Relaxed crystal structures

GeO2 (P42/mnm), no spin, relaxed in r2SCAN:
{"group": "P4_2/mnm", "cell": {"a": 4.423, "c": 2.88}, "sites": [["Ge", "2a", 0, 0, 0], ["O", "4f", 0.3061, 0.3061, 0]]}

TiO2 (P42/mnm), no spin, relaxed in r2SCAN:
{"group": "P4_2/mnm", "cell": {"a": 4.602, "c": 2.958}, "sites": [["Ti", "2a", 0, 0, 0], ["O", "4f", 0.3046, 0.3046, 0]]}
